Relaxed structures from a DFT study of an adatom of Si on free-standing monolayer 2H-MoS2

They can include metastable forms and reference structures, such as a clean host or a free molecule. Learned potentials proposed many of the starting structures, and made any amorphous part.

A slab (Mo36S72Si, charge -1, net moment 3 μB), relaxed in r2SCAN+rVV10:
109
Lattice="19.0338 0 0 -9.5169 16.4837 0 0 0 19" pbc="T T F"
S -7.914 15.558 7.044
S -0.005 1.839 7.088
S 3.174 1.834 7.062
S 6.342 1.833 7.058
S 9.512 1.83 7.057
S 12.682 1.832 7.059
S 15.848 1.839 7.063
S -1.588 4.584 7.069
S 1.587 4.578 7.072
S 4.754 4.58 7.067
S 7.926 4.582 7.058
S 11.097 4.583 7.055
S 14.271 4.585 7.058
S -3.171 7.329 7.063
S 0.002 7.322 7.071
S 3.172 7.326 7.07
S 6.34 7.329 7.063
S 9.512 7.329 7.057
S 12.688 7.331 7.055
S -4.755 10.073 7.058
S -1.581 10.072 7.063
S 1.588 10.073 7.069
S 4.758 10.074 7.07
S 7.928 10.076 7.065
S 11.101 10.075 7.057
S -6.34 12.818 7.057
S -3.168 12.819 7.058
S 0.004 12.818 7.064
S 3.178 12.822 7.071
S 6.345 12.821 7.07
S 9.515 12.819 7.06
S -4.754 15.566 7.059
S -1.583 15.566 7.059
S 1.586 15.567 7.065
S 4.754 15.569 7.07
S 7.92 15.57 7.086
Mo 3.176 -0.001 8.612
Mo 6.348 -0.001 8.612
Mo 9.515 0.001 8.613
Mo 12.684 0.004 8.62
Mo 15.837 0.03 8.627
Mo 4.761 2.746 8.617
Mo 7.929 2.749 8.611
Mo 1.609 2.754 8.621
Mo 11.095 2.75 8.61
Mo 14.258 2.757 8.613
Mo 17.407 2.756 8.625
Mo -0.003 5.493 8.628
Mo 3.171 5.495 8.625
Mo 6.343 5.496 8.616
Mo 9.513 5.497 8.61
Mo 12.683 5.501 8.609
Mo 15.856 5.499 8.619
Mo -4.76 8.244 8.612
Mo -1.584 8.244 8.619
Mo 1.585 8.242 8.624
Mo 4.759 8.242 8.622
Mo 7.929 8.243 8.615
Mo 11.101 8.243 8.61
Mo -6.342 10.987 8.61
Mo -3.17 10.99 8.614
Mo 0.001 10.989 8.619
Mo 3.172 10.991 8.624
Mo 6.345 10.991 8.624
Mo 9.519 10.988 8.615
Mo -7.927 13.733 8.611
Mo -4.752 13.733 8.611
Mo -1.585 13.735 8.614
Mo 1.586 13.735 8.62
Mo 4.76 13.74 8.628
Mo 7.936 13.716 8.618
Mo -9.483 16.461 8.598
S -0.05 1.796 10.226
S 3.187 1.83 10.176
S 6.348 1.83 10.167
S 9.513 1.833 10.165
S 12.675 1.84 10.169
S 15.828 1.852 10.181
S -1.596 4.588 10.178
S 1.587 4.581 10.182
S 4.762 4.577 10.172
S 7.931 4.58 10.166
S 11.097 4.583 10.162
S 14.261 4.588 10.168
S -3.177 7.332 10.17
S -0.002 7.327 10.177
S 3.174 7.328 10.177
S 6.346 7.326 10.172
S 9.516 7.326 10.165
S 12.686 7.33 10.164
S -4.758 10.073 10.166
S -1.586 10.076 10.172
S 1.584 10.075 10.176
S 4.759 10.072 10.177
S 7.935 10.072 10.171
S 11.106 10.072 10.166
S -6.339 12.818 10.164
S -3.171 12.82 10.168
S -0.002 12.82 10.172
S 3.172 12.822 10.177
S 6.346 12.82 10.181
S 9.525 12.81 10.174
S -7.913 15.557 10.167
S -4.753 15.565 10.164
S -1.585 15.568 10.167
S 1.58 15.57 10.171
S 4.747 15.572 10.179
S 7.94 15.633 10.233
Si 18.268 0.467 11.956

A slab (Mo36S72Si, charge -1, net moment 1 μB), relaxed in HSE06:
109
Lattice="18.902 0 0 -9.451 16.3696 0 0 0 19" pbc="T T F"
S 15.73 1.835 7.047
S -0.011 1.822 7.108
S 3.154 1.81 7.075
S 6.3 1.816 7.076
S 9.446 1.817 7.074
S 12.592 1.819 7.07
S 4.719 4.549 7.085
S -1.577 4.551 7.087
S 1.575 4.553 7.084
S 7.87 4.55 7.079
S 11.02 4.552 7.075
S 14.173 4.555 7.075
S -3.146 7.28 7.085
S 0.002 7.271 7.096
S 3.149 7.28 7.092
S 6.297 7.281 7.088
S 9.446 7.282 7.084
S 12.6 7.282 7.08
S -4.721 10.004 7.084
S -1.569 10.002 7.089
S 1.58 10.003 7.094
S 4.728 10.009 7.097
S 7.873 10.011 7.096
S 11.023 10.009 7.087
S -6.296 12.728 7.084
S -3.142 12.726 7.081
S 0.006 12.727 7.086
S 3.16 12.733 7.095
S 6.314 12.737 7.104
S 9.443 12.738 7.094
S -7.851 15.447 7.058
S -4.715 15.453 7.077
S -1.571 15.454 7.078
S 1.572 15.454 7.078
S 4.717 15.457 7.075
S 7.872 15.466 7.109
Mo 9.451 -0.002 8.624
Mo 12.593 0 8.621
Mo 15.721 0.061 8.606
Mo 1.597 2.738 8.612
Mo 4.728 2.722 8.625
Mo 7.874 2.728 8.623
Mo 11.019 2.731 8.619
Mo 14.167 2.731 8.618
Mo 17.259 2.714 8.621
Mo -3.154 5.461 8.629
Mo 0 5.452 8.643
Mo 3.146 5.46 8.636
Mo 6.298 5.458 8.63
Mo 9.448 5.458 8.625
Mo 12.595 5.461 8.622
Mo -4.725 8.186 8.63
Mo -1.573 8.187 8.637
Mo 1.575 8.187 8.642
Mo 4.725 8.187 8.64
Mo 7.874 8.187 8.636
Mo 11.025 8.187 8.63
Mo -6.296 10.911 8.631
Mo -3.145 10.912 8.633
Mo 0.004 10.913 8.638
Mo 3.151 10.915 8.643
Mo 6.3 10.916 8.647
Mo 9.453 10.917 8.642
Mo -7.87 13.639 8.631
Mo -4.713 13.637 8.627
Mo -1.57 13.639 8.63
Mo 1.577 13.642 8.633
Mo 4.735 13.646 8.641
Mo -9.395 16.341 8.624
Mo -6.29 16.355 8.625
Mo -3.144 16.366 8.624
Mo 7.888 13.633 8.655
S 3.154 1.816 10.173
S 6.302 1.816 10.172
S 9.449 1.82 10.169
S 12.591 1.822 10.167
S 15.732 1.821 10.197
S -1.59 4.535 10.172
S 1.576 4.538 10.186
S 4.724 4.541 10.174
S 7.874 4.545 10.173
S 11.023 4.547 10.169
S 14.168 4.549 10.17
S -3.152 7.275 10.18
S -0.002 7.273 10.187
S 3.15 7.274 10.188
S 6.301 7.272 10.183
S 9.451 7.273 10.177
S 12.6 7.274 10.174
S -4.722 10.003 10.179
S -1.574 10.005 10.184
S 1.575 10.005 10.19
S 4.724 10.003 10.191
S 7.878 10.002 10.188
S 11.032 10.003 10.181
S -6.292 12.73 10.176
S -3.144 12.73 10.179
S 0.002 12.734 10.182
S 3.153 12.74 10.185
S 6.302 12.734 10.197
S 9.465 12.73 10.196
S -7.85 15.448 10.184
S -4.714 15.456 10.175
S -1.571 15.46 10.174
S 1.574 15.464 10.175
S 4.725 15.484 10.168
S 7.882 15.528 10.232
S -0.087 1.755 10.32
Si 18.068 0.447 11.953

A slab (Mo36S72Si, charge -1, net moment 1 μB), relaxed in HSE06:
109
Lattice="18.902 0 0 -9.451 16.3696 0 0 0 19" pbc="T T F"
S -3.141 7.269 7.347
S 3.141 7.269 7.347
S 6.293 7.256 7.334
S 9.451 7.255 7.327
S 12.61 7.256 7.334
S -4.717 9.999 7.327
S -1.572 10.007 7.338
S 1.572 10.007 7.338
S 4.717 9.999 7.327
S 7.87 9.989 7.32
S 11.032 9.989 7.319
S -6.292 12.727 7.336
S -3.15 12.742 7.344
S 0 12.741 7.344
S 3.151 12.742 7.344
S 6.292 12.727 7.337
S 9.451 12.723 7.334
S 3.109 1.828 7.445
S 6.279 1.816 7.384
S 9.451 1.814 7.363
S 12.623 1.816 7.384
S 15.793 1.828 7.445
S -1.56 4.528 7.428
S 1.56 4.528 7.428
S 4.712 4.521 7.376
S 7.87 4.529 7.351
S 11.032 4.529 7.351
S 14.19 4.521 7.375
S 0 7.264 7.366
S -7.85 15.456 7.39
S -4.74 15.481 7.385
S -1.579 15.468 7.362
S 1.58 15.468 7.362
S 4.741 15.481 7.386
S 7.85 15.457 7.391
S 0 1.803 7.572
Mo 7.876 2.723 8.911
Mo 11.026 2.723 8.911
Mo 6.301 5.45 8.898
Mo 9.451 5.448 8.887
Mo 12.601 5.45 8.898
Mo -3.161 5.476 8.919
Mo 3.161 5.476 8.919
Mo -4.725 8.187 8.88
Mo -1.574 8.2 8.896
Mo 1.574 8.2 8.896
Mo 4.725 8.187 8.88
Mo 7.874 8.173 8.87
Mo 11.028 8.173 8.869
Mo -3.149 10.915 8.882
Mo 0 10.921 8.886
Mo 3.15 10.916 8.882
Mo 6.296 10.898 8.873
Mo 9.451 10.887 8.866
Mo 12.607 10.898 8.873
Mo -4.723 13.635 8.9
Mo -1.574 13.642 8.897
Mo 1.574 13.642 8.897
Mo 4.723 13.635 8.901
Mo 7.87 13.602 8.886
Mo 11.033 13.602 8.885
Mo 9.451 16.247 8.949
Mo -3.145 16.364 8.924
Mo 0 16.366 8.91
Mo 3.146 16.364 8.924
Mo 4.721 2.725 8.953
Mo 14.181 2.725 8.953
Mo -1.595 2.77 9.047
Mo 1.596 2.77 9.046
Mo 0 5.489 8.958
Mo -6.295 16.365 8.968
Mo 6.296 16.365 8.969
S 7.881 4.55 10.445
S 11.022 4.551 10.445
S -3.16 7.308 10.445
S 3.161 7.308 10.445
S 6.304 7.28 10.427
S 9.451 7.274 10.421
S 12.598 7.28 10.427
S -4.725 10.001 10.425
S -1.577 10.019 10.436
S 1.577 10.019 10.436
S 4.726 10.001 10.426
S 7.875 9.986 10.415
S 11.027 9.986 10.415
S -6.294 12.7 10.435
S -3.148 12.723 10.44
S 0 12.729 10.442
S 3.148 12.723 10.441
S 6.294 12.7 10.435
S 9.451 12.68 10.429
S 3.18 1.812 10.542
S 6.316 1.814 10.475
S 9.451 1.815 10.457
S 12.586 1.814 10.475
S 15.722 1.812 10.542
S -1.62 4.647 10.515
S 1.62 4.646 10.515
S 4.74 4.567 10.471
S 14.162 4.567 10.471
S 0 7.326 10.466
S -7.84 15.394 10.507
S -4.701 15.435 10.475
S -1.567 15.448 10.459
S 1.567 15.449 10.459
S 4.701 15.435 10.476
S 7.841 15.394 10.507
S -0.001 2.422 11.075
Si 0.001 0.412 11.681

A slab (Mo36S72Si, charge -2), relaxed in r2SCAN+rVV10:
109
Lattice="19.0338 0 0 -9.5169 16.4837 0 0 0 19" pbc="T T F"
S 3.154 1.822 7.319
S 6.359 1.827 7.294
S 9.536 1.831 7.314
S 1.588 4.605 7.297
S 4.763 4.592 7.294
S 7.949 4.589 7.309
S 11.121 4.579 7.341
S -0.012 7.32 7.329
S 3.171 7.337 7.309
S 6.355 7.341 7.314
S 9.527 7.34 7.341
S -1.593 10.068 7.331
S 1.582 10.075 7.32
S 4.762 10.084 7.328
S -3.182 12.812 7.329
S 0 12.815 7.319
S -4.734 15.554 7.296
S -1.577 15.56 7.308
S 1.597 15.564 7.327
S -0.022 1.838 7.378
S 12.717 1.827 7.364
S 15.869 1.783 7.434
S -1.593 4.544 7.383
S 14.293 4.554 7.379
S -3.175 7.31 7.359
S 12.692 7.327 7.362
S -4.772 10.078 7.359
S 7.942 10.099 7.365
S 11.091 10.1 7.379
S -6.377 12.83 7.382
S 3.187 12.828 7.352
S 6.367 12.842 7.408
S 9.479 12.85 7.433
S -7.934 15.544 7.377
S 4.79 15.575 7.408
S 7.946 15.576 7.558
Mo 4.772 2.754 8.837
Mo 0.084 0.047 8.942
Mo 7.939 2.749 8.857
Mo 11.102 2.743 8.893
Mo 1.57 2.821 8.856
Mo -3.169 5.489 8.928
Mo 0.027 5.498 8.891
Mo 3.173 5.504 8.86
Mo 6.352 5.499 8.857
Mo 9.523 5.497 8.883
Mo 12.697 5.486 8.912
Mo -4.755 8.242 8.912
Mo -1.582 8.247 8.895
Mo 1.58 8.241 8.873
Mo 4.757 8.243 8.87
Mo 7.928 8.242 8.894
Mo 11.1 8.251 8.912
Mo -6.347 10.993 8.928
Mo -3.165 10.99 8.895
Mo -0.004 10.986 8.879
Mo 3.165 10.976 8.886
Mo 6.326 10.971 8.913
Mo -1.589 13.73 8.873
Mo 1.572 13.736 8.886
Mo 4.746 13.728 8.945
Mo -4.741 13.756 8.891
Mo -6.288 16.434 8.855
Mo -3.163 16.478 8.859
Mo 0.001 16.481 8.87
Mo 3.147 16.475 8.912
Mo 14.276 2.737 8.954
Mo 17.442 2.717 8.978
Mo 9.51 10.994 8.955
Mo 11.076 13.744 8.977
Mo 7.894 13.712 9.05
Mo 6.307 16.464 9.05
S 3.188 1.84 10.374
S 6.346 1.837 10.403
S 9.502 1.829 10.429
S 4.765 4.576 10.403
S 7.927 4.575 10.419
S 11.092 4.574 10.45
S 0.011 7.329 10.444
S 3.173 7.323 10.423
S 6.335 7.313 10.429
S 4.734 10.046 10.449
S -1.577 10.078 10.447
S 1.574 10.064 10.436
S -3.163 12.827 10.444
S -0.013 12.814 10.436
S -1.587 15.569 10.423
S 1.551 15.559 10.448
S 12.657 1.823 10.478
S -1.568 4.604 10.482
S 1.613 4.61 10.454
S 14.274 4.586 10.486
S -3.161 7.335 10.465
S 9.508 7.317 10.45
S 12.69 7.326 10.462
S 7.908 10.049 10.478
S -4.744 10.077 10.465
S 11.11 10.067 10.487
S 6.277 12.739 10.524
S -6.312 12.822 10.482
S 3.134 12.798 10.456
S 4.655 15.549 10.523
S -4.718 15.575 10.452
S 15.844 1.847 10.562
S 0.022 1.864 10.553
S 9.523 12.798 10.561
S -7.888 15.568 10.55
S 7.452 15.291 10.981
Si 9.202 16.301 11.706

A slab (Mo36S72Si, charge -2, net moment 2 μB), relaxed in r2SCAN+rVV10:
109
Lattice="19.0338 0 0 -9.5169 16.4837 0 0 0 19" pbc="T T F"
S -3.163 7.317 7.342
S 3.164 7.317 7.343
S 6.336 7.306 7.329
S 9.517 7.303 7.321
S 12.699 7.306 7.328
S -4.748 10.066 7.321
S -1.581 10.076 7.332
S 1.582 10.075 7.333
S 4.749 10.066 7.321
S 7.923 10.059 7.308
S 11.111 10.059 7.308
S -6.327 12.811 7.321
S -3.171 12.833 7.341
S 0.001 12.83 7.342
S 3.173 12.833 7.341
S 6.328 12.811 7.321
S 9.517 12.818 7.324
S 3.124 1.846 7.449
S 6.317 1.83 7.388
S 9.517 1.827 7.366
S 12.718 1.83 7.388
S 15.91 1.846 7.448
S -1.572 4.551 7.423
S 1.574 4.551 7.424
S 4.742 4.553 7.376
S 7.924 4.561 7.35
S 11.11 4.561 7.35
S 14.293 4.553 7.376
S 0.001 7.309 7.363
S -7.907 15.568 7.388
S -4.779 15.59 7.388
S -1.593 15.579 7.364
S 1.594 15.578 7.365
S 4.78 15.59 7.388
S 7.909 15.568 7.387
S 0.001 1.807 7.586
Mo 7.928 2.744 8.919
Mo 11.107 2.744 8.919
Mo -3.178 5.514 8.925
Mo 3.179 5.514 8.926
Mo 6.343 5.489 8.903
Mo 9.517 5.485 8.891
Mo 12.692 5.489 8.903
Mo -4.757 8.243 8.881
Mo 4.758 8.242 8.881
Mo 7.93 8.232 8.868
Mo 11.105 8.232 8.868
Mo -1.587 8.254 8.897
Mo 1.588 8.254 8.898
Mo -6.338 10.976 8.871
Mo -3.17 10.991 8.883
Mo 0.001 10.994 8.888
Mo 3.171 10.991 8.883
Mo 6.339 10.976 8.871
Mo 9.517 10.966 8.856
Mo -7.898 13.698 8.875
Mo -4.76 13.725 8.902
Mo -1.585 13.736 8.902
Mo 1.586 13.736 8.902
Mo 4.761 13.725 8.902
Mo 7.899 13.698 8.875
Mo -3.174 16.479 8.933
Mo 0.001 16.482 8.918
Mo 3.175 16.479 8.933
Mo 3.164 0.003 8.981
Mo 15.871 0.004 8.981
Mo 4.748 2.749 8.962
Mo 14.287 2.749 8.962
Mo 0 5.516 8.96
Mo 9.518 16.359 8.954
Mo -1.591 2.797 9.063
Mo 1.591 2.797 9.064
S 6.349 7.335 10.436
S 9.517 7.327 10.428
S 12.686 7.335 10.435
S -4.759 10.071 10.432
S -1.587 10.088 10.443
S 1.588 10.088 10.443
S 4.761 10.071 10.432
S 7.934 10.061 10.417
S 11.101 10.061 10.416
S -6.333 12.785 10.449
S -3.172 12.81 10.449
S 3.173 12.81 10.449
S 6.334 12.785 10.449
S 9.517 12.778 10.413
S 6.355 1.828 10.49
S 9.517 1.829 10.47
S 12.68 1.829 10.49
S 4.771 4.603 10.486
S 7.936 4.586 10.457
S 11.099 4.586 10.457
S 14.264 4.603 10.485
S -1.625 4.683 10.533
S 1.625 4.683 10.534
S -3.182 7.361 10.456
S 0 7.372 10.471
S 3.183 7.361 10.456
S 0 12.814 10.452
S -7.902 15.508 10.537
S -4.74 15.54 10.489
S 4.741 15.54 10.489
S 7.905 15.51 10.537
S -1.579 15.556 10.471
S 1.58 15.556 10.471
S 3.196 1.83 10.56
S 15.839 1.831 10.56
S -0.001 2.404 11.024
Si 0.002 0.38 11.692

A slab (Mo36S72Si, charge -2), relaxed in r2SCAN+rVV10:
109
Lattice="19.0338 0 0 -9.5169 16.4837 0 0 0 19" pbc="T T F"
S 7.923 4.555 7.343
S 11.112 4.555 7.343
S -3.164 7.311 7.33
S 3.165 7.311 7.33
S 6.336 7.302 7.316
S 9.517 7.297 7.311
S 12.698 7.302 7.316
S -4.747 10.062 7.311
S -1.582 10.069 7.322
S 1.582 10.069 7.322
S 4.748 10.062 7.311
S 7.92 10.055 7.296
S 11.114 10.055 7.296
S -6.321 12.798 7.298
S -3.17 12.826 7.331
S 0 12.822 7.334
S 3.171 12.826 7.331
S 6.322 12.798 7.298
S 9.517 12.834 7.32
S 3.127 1.842 7.435
S 6.315 1.821 7.381
S 9.517 1.822 7.364
S 12.72 1.821 7.381
S 15.907 1.842 7.434
S -1.578 4.542 7.409
S 1.578 4.542 7.409
S 4.741 4.55 7.366
S 14.293 4.55 7.366
S 0 7.303 7.354
S -7.912 15.574 7.378
S -4.783 15.584 7.385
S -1.597 15.57 7.361
S 1.598 15.57 7.361
S 4.784 15.584 7.385
S 7.913 15.575 7.378
S 0 1.808 7.559
Mo 9.517 10.966 8.838
Mo 7.921 2.737 8.914
Mo 11.114 2.737 8.914
Mo -3.178 5.513 8.915
Mo 0 5.502 8.947
Mo 3.178 5.513 8.915
Mo 6.343 5.49 8.896
Mo 9.517 5.48 8.885
Mo 12.692 5.49 8.895
Mo -4.756 8.235 8.873
Mo -1.593 8.247 8.889
Mo 1.594 8.247 8.889
Mo 4.757 8.235 8.873
Mo 7.93 8.226 8.859
Mo 11.105 8.226 8.859
Mo -6.336 10.976 8.861
Mo -3.168 10.987 8.875
Mo 0 10.986 8.881
Mo 3.169 10.987 8.875
Mo 6.337 10.976 8.862
Mo -7.859 13.705 8.856
Mo -4.768 13.704 8.893
Mo -1.583 13.722 8.897
Mo 1.584 13.722 8.898
Mo 4.768 13.704 8.893
Mo 7.859 13.705 8.856
Mo 9.518 16.381 8.942
Mo -3.178 16.476 8.93
Mo 0 16.473 8.914
Mo 3.179 16.476 8.93
Mo 3.15 0.012 8.979
Mo 15.885 0.013 8.979
Mo 4.75 2.744 8.956
Mo 14.284 2.744 8.956
Mo -1.589 2.783 9.051
Mo 1.589 2.783 9.051
S 6.351 7.333 10.431
S 9.517 7.324 10.422
S 12.684 7.333 10.431
S -4.761 10.067 10.425
S -1.588 10.081 10.438
S 1.588 10.081 10.439
S 4.761 10.067 10.426
S 7.936 10.061 10.405
S 11.098 10.061 10.404
S -3.175 12.803 10.446
S 0 12.804 10.449
S 3.175 12.803 10.446
S 9.517 12.795 10.375
S 6.352 1.821 10.488
S 9.517 1.824 10.464
S 12.682 1.821 10.488
S 4.768 4.603 10.48
S 7.933 4.583 10.452
S 11.101 4.583 10.452
S 14.267 4.603 10.48
S -1.622 4.67 10.525
S 1.622 4.67 10.526
S -3.182 7.354 10.451
S 0 7.363 10.459
S 3.183 7.354 10.451
S -6.331 12.775 10.454
S 6.331 12.775 10.455
S -4.745 15.532 10.483
S -1.583 15.546 10.467
S 1.584 15.546 10.468
S 4.746 15.532 10.484
S 3.194 1.831 10.563
S 15.84 1.831 10.563
S -7.912 15.525 10.553
S 7.914 15.526 10.553
S 0 2.377 10.981
Si 0.001 0.356 11.704

A slab (Mo36S72Si, charge -2, net moment 4 μB), relaxed in r2SCAN+rVV10:
109
Lattice="19.0338 0 0 -9.5169 16.4837 0 0 0 19" pbc="T T F"
S 6.345 1.832 7.048
S 9.514 1.831 7.048
S 12.683 1.832 7.049
S 7.928 4.582 7.05
S 11.1 4.582 7.049
S -7.915 15.562 7.037
S -4.754 15.568 7.049
S -0.004 1.838 7.071
S 3.17 1.837 7.054
S 15.856 1.84 7.058
S -1.586 4.579 7.063
S 1.59 4.58 7.059
S 4.757 4.582 7.056
S 14.274 4.586 7.051
S -3.168 7.326 7.057
S 0.003 7.322 7.064
S 3.173 7.326 7.061
S 6.344 7.328 7.057
S 9.514 7.33 7.051
S 12.689 7.331 7.051
S -4.754 10.074 7.052
S -1.581 10.072 7.057
S 1.59 10.072 7.062
S 4.76 10.075 7.062
S 7.929 10.076 7.059
S 11.103 10.075 7.051
S -6.342 12.819 7.051
S -3.168 12.819 7.051
S 0.004 12.818 7.056
S 3.178 12.821 7.063
S 6.347 12.818 7.061
S 9.515 12.821 7.056
S -1.583 15.566 7.05
S 1.588 15.566 7.055
S 4.756 15.569 7.06
S 7.927 15.569 7.082
Mo 6.349 0.001 8.6
Mo 9.516 0 8.602
Mo 12.686 0.003 8.608
Mo 15.839 0.025 8.615
Mo 4.765 2.748 8.603
Mo 7.929 2.749 8.6
Mo 11.098 2.75 8.599
Mo 17.427 2.749 8.619
Mo 1.592 2.76 8.606
Mo 14.258 2.759 8.602
Mo 0.003 5.49 8.617
Mo 3.174 5.494 8.613
Mo 6.346 5.494 8.606
Mo 9.515 5.497 8.601
Mo 12.686 5.499 8.601
Mo 15.858 5.496 8.61
Mo -4.757 8.244 8.604
Mo -1.585 8.243 8.61
Mo 1.589 8.242 8.614
Mo 4.759 8.242 8.612
Mo 7.932 8.243 8.607
Mo 11.102 8.244 8.602
Mo -6.341 10.988 8.602
Mo -3.169 10.989 8.605
Mo 0.002 10.989 8.61
Mo 3.174 10.989 8.614
Mo 6.346 10.99 8.615
Mo 9.521 10.986 8.607
Mo -7.926 13.739 8.603
Mo -4.754 13.735 8.602
Mo -1.584 13.736 8.604
Mo 1.586 13.736 8.609
Mo 4.764 13.74 8.617
Mo 7.927 13.715 8.611
Mo -9.479 16.475 8.594
Mo -6.34 16.481 8.601
S -0.047 1.79 10.227
S 3.181 1.834 10.157
S 6.348 1.831 10.154
S 9.514 1.834 10.152
S 12.677 1.838 10.156
S 15.834 1.85 10.167
S -1.591 4.586 10.166
S 1.59 4.581 10.171
S 4.764 4.576 10.158
S 7.932 4.579 10.154
S 11.1 4.581 10.151
S 14.264 4.586 10.157
S -3.174 7.329 10.159
S 0 7.326 10.164
S 3.175 7.326 10.165
S 6.348 7.324 10.16
S 9.518 7.326 10.155
S 12.687 7.329 10.154
S -4.757 10.074 10.156
S -1.586 10.075 10.161
S 1.587 10.074 10.164
S 4.759 10.072 10.165
S 7.936 10.071 10.161
S 11.108 10.072 10.156
S -6.339 12.819 10.153
S -3.169 12.821 10.157
S -0.001 12.822 10.16
S 3.172 12.823 10.164
S 6.343 12.816 10.173
S 9.523 12.813 10.161
S -7.91 15.561 10.157
S -4.752 15.568 10.152
S -1.586 15.569 10.154
S 1.582 15.571 10.157
S 4.747 15.572 10.165
S 7.937 15.628 10.211
Si 18.189 0.398 11.963

A slab (Mo36S72Si, charge -2), relaxed in HSE06:
109
Lattice="18.902 0 0 -9.451 16.3696 0 0 0 19" pbc="T T F"
S 15.73 1.833 7.016
S -7.85 15.446 7.023
S -0.018 1.83 7.071
S 3.148 1.818 7.053
S 6.297 1.816 7.06
S 9.447 1.815 7.058
S 12.595 1.816 7.053
S 1.579 4.539 7.071
S 4.719 4.549 7.071
S 11.022 4.55 7.056
S -1.576 4.554 7.059
S 7.869 4.55 7.062
S 14.175 4.554 7.054
S -3.142 7.279 7.066
S 0.005 7.267 7.077
S 3.149 7.276 7.078
S 6.296 7.279 7.07
S 9.445 7.281 7.064
S 12.602 7.281 7.061
S -4.718 10.003 7.065
S -1.567 9.999 7.071
S 1.58 10 7.078
S 4.725 10.005 7.08
S 7.871 10.01 7.076
S 11.026 10.009 7.065
S -6.295 12.73 7.063
S -3.137 12.723 7.062
S 0.007 12.725 7.071
S 3.16 12.73 7.077
S 6.312 12.733 7.077
S 9.448 12.734 7.059
S -4.72 15.454 7.06
S -1.571 15.452 7.063
S 1.574 15.45 7.064
S 4.717 15.455 7.055
S 7.86 15.467 7.076
Mo 3.146 0.001 8.596
Mo 15.724 0.068 8.58
Mo 1.593 2.716 8.6
Mo 4.72 2.721 8.608
Mo 7.875 2.727 8.605
Mo 11.02 2.73 8.6
Mo 14.177 2.727 8.595
Mo 17.256 2.713 8.586
Mo 0.001 5.445 8.62
Mo -3.15 5.458 8.607
Mo 3.146 5.456 8.62
Mo 6.298 5.46 8.613
Mo 9.45 5.457 8.605
Mo 12.597 5.459 8.601
Mo -4.724 8.185 8.61
Mo -1.568 8.183 8.618
Mo 1.574 8.184 8.625
Mo 4.729 8.183 8.625
Mo 7.871 8.185 8.616
Mo 11.027 8.185 8.608
Mo -6.293 10.913 8.608
Mo -3.143 10.91 8.615
Mo 0.004 10.91 8.621
Mo 3.15 10.913 8.626
Mo 6.298 10.917 8.624
Mo 9.454 10.921 8.615
Mo -4.707 13.632 8.605
Mo -1.57 13.636 8.614
Mo 1.579 13.636 8.618
Mo 4.734 13.646 8.622
Mo 7.895 13.63 8.612
Mo 11.021 13.646 8.599
Mo -9.403 16.346 8.577
Mo -3.146 16.363 8.605
Mo 0 16.367 8.608
Mo 3.147 16.367 8.604
S 12.597 1.821 10.146
S -1.586 4.526 10.147
S 11.026 4.546 10.148
S 14.172 4.546 10.147
S -6.301 12.737 10.147
S -7.871 15.46 10.146
S -4.729 15.46 10.145
S 4.736 15.482 10.145
S 3.153 1.812 10.163
S 6.301 1.813 10.152
S 9.451 1.82 10.15
S 15.742 1.821 10.177
S 1.572 4.522 10.164
S 4.724 4.541 10.157
S 7.876 4.546 10.154
S -3.149 7.271 10.158
S -0.001 7.264 10.166
S 3.148 7.27 10.171
S 6.303 7.272 10.168
S 9.451 7.274 10.156
S 12.601 7.273 10.153
S -4.723 10.003 10.157
S -1.573 10.001 10.167
S 1.576 10.002 10.172
S 4.727 10.006 10.173
S 7.879 10.006 10.162
S 11.032 10.006 10.156
S -3.143 12.728 10.162
S 0.002 12.731 10.166
S 3.157 12.738 10.167
S 6.315 12.745 10.169
S 9.46 12.732 10.17
S -1.574 15.459 10.155
S 1.578 15.461 10.157
S -0.086 1.72 10.28
S 7.912 15.572 10.258
Si 18.019 0.48 11.984
